Relaxed crystal structures

KCuPdS5 (P21/m), relaxed in r2SCAN+rVV10:
{"group": "P2_1/m", "cell": {"a": 5.984, "b": 6.751, "c": 8.395, "beta": 101.97}, "sites": [["K", "2e", 0.2274, 0.25, 0.4472], ["Cu", "2e", 0.4058, 0.25, 0.8911], ["Pd", "2a", 0, 0, 0], ["S", "2e", 0.5595, 0.25, 0.1637], ["S", "2e", 0.7744, 0.25, 0.8495], ["S", "2e", 0.7697, 0.25, 0.6056], ["S", "4f", 0.2051, 0.5161, 0.7888]]}

CsCuPtSe5 (P21/m), relaxed in r2SCAN+rVV10:
{"group": "P2_1/m", "cell": {"a": 6.368, "b": 7.348, "c": 9.218, "beta": 102.54}, "sites": [["Cs", "2e", 0.2453, 0.25, 0.446], ["Cu", "2e", 0.3994, 0.25, 0.8908], ["Pt", "2a", 0, 0, 0], ["Se", "2e", 0.5397, 0.25, 0.1494], ["Se", "2e", 0.7803, 0.25, 0.8684], ["Se", "2e", 0.8035, 0.25, 0.6167], ["Se", "4f", 0.1951, 0.5074, 0.7965]]}

KCuPtSe5 (P21/m), relaxed in r2SCAN+rVV10:
{"group": "P2_1/m", "cell": {"a": 6.134, "b": 7.291, "c": 8.834, "beta": 102.55}, "sites": [["K", "2e", 0.2327, 0.25, 0.4527], ["Cu", "2e", 0.3823, 0.25, 0.8949], ["Pt", "2a", 0, 0, 0], ["Se", "2e", 0.5291, 0.25, 0.1645], ["Se", "2e", 0.7696, 0.25, 0.8639], ["Se", "2e", 0.7737, 0.25, 0.5969], ["Se", "4f", 0.1879, 0.5111, 0.7808]]}

CsCuPdS5 (P21/m), relaxed in r2SCAN+rVV10:
{"group": "P2_1/m", "cell": {"a": 6.132, "b": 6.835, "c": 8.879, "beta": 101.26}, "sites": [["Cs", "2e", 0.2414, 0.25, 0.4427], ["Cu", "2e", 0.4173, 0.25, 0.889], ["Pd", "2a", 0, 0, 0], ["S", "2e", 0.5616, 0.25, 0.1469], ["S", "2e", 0.7852, 0.25, 0.8574], ["S", "2e", 0.8003, 0.25, 0.6304], ["S", "4f", 0.2144, 0.5151, 0.8058]]}

CsCuPdSe5 (P21/m), relaxed in r2SCAN+rVV10:
{"group": "P2_1/m", "cell": {"a": 6.358, "b": 7.32, "c": 9.276, "beta": 102.4}, "sites": [["Cs", "2e", 0.2478, 0.25, 0.4474], ["Cu", "2e", 0.3964, 0.25, 0.891], ["Pd", "2a", 0, 0, 0], ["Se", "2e", 0.5392, 0.25, 0.1484], ["Se", "2e", 0.776, 0.25, 0.8672], ["Se", "2e", 0.8059, 0.25, 0.6192], ["Se", "4f", 0.195, 0.5087, 0.7954]]}

RbCuPdS5 (P21/m), relaxed in r2SCAN+rVV10:
{"group": "P2_1/m", "cell": {"a": 6.075, "b": 6.777, "c": 8.55, "beta": 101.69}, "sites": [["Rb", "2e", 0.2327, 0.25, 0.4428], ["Cu", "2e", 0.4128, 0.25, 0.8888], ["Pd", "2a", 0, 0, 0], ["S", "2e", 0.5618, 0.25, 0.1568], ["S", "2e", 0.7792, 0.25, 0.8515], ["S", "2e", 0.7816, 0.25, 0.6133], ["S", "4f", 0.2096, 0.5151, 0.7959]]}

RbCuPtSe5 (P21/m), relaxed in r2SCAN+rVV10:
{"group": "P2_1/m", "cell": {"a": 6.267, "b": 7.306, "c": 8.959, "beta": 102.66}, "sites": [["Rb", "2e", 0.2382, 0.25, 0.4479], ["Cu", "2e", 0.3925, 0.25, 0.8915], ["Pt", "2a", 0, 0, 0], ["Se", "2e", 0.5353, 0.25, 0.1577], ["Se", "2e", 0.775, 0.25, 0.8645], ["Se", "2e", 0.7859, 0.25, 0.6027], ["Se", "4f", 0.1914, 0.5091, 0.7877]]}

Rb2PdS8 (I41/acd), relaxed in r2SCAN+rVV10:
{"group": "I4_1/acd", "origin": 2, "cell": {"a": 13.724, "c": 12.408}, "sites": [["Rb", "16f", 0.8801, 0.1301, 0.125], ["Pd", "8a", 0, 0.25, 0.375], ["S", "32g", 0.0282, 0.0822, 0.3789], ["S", "32g", 0.1479, 0.0701, 0.2728]]}

Cs2PdS8 (I41/acd), relaxed in r2SCAN+rVV10:
{"group": "I4_1/acd", "origin": 2, "cell": {"a": 13.798, "c": 12.921}, "sites": [["Cs", "16f", 0.8854, 0.1354, 0.125], ["Pd", "8a", 0, 0.25, 0.375], ["S", "32g", 0.0265, 0.0828, 0.3752], ["S", "32g", 0.144, 0.07, 0.2713]]}
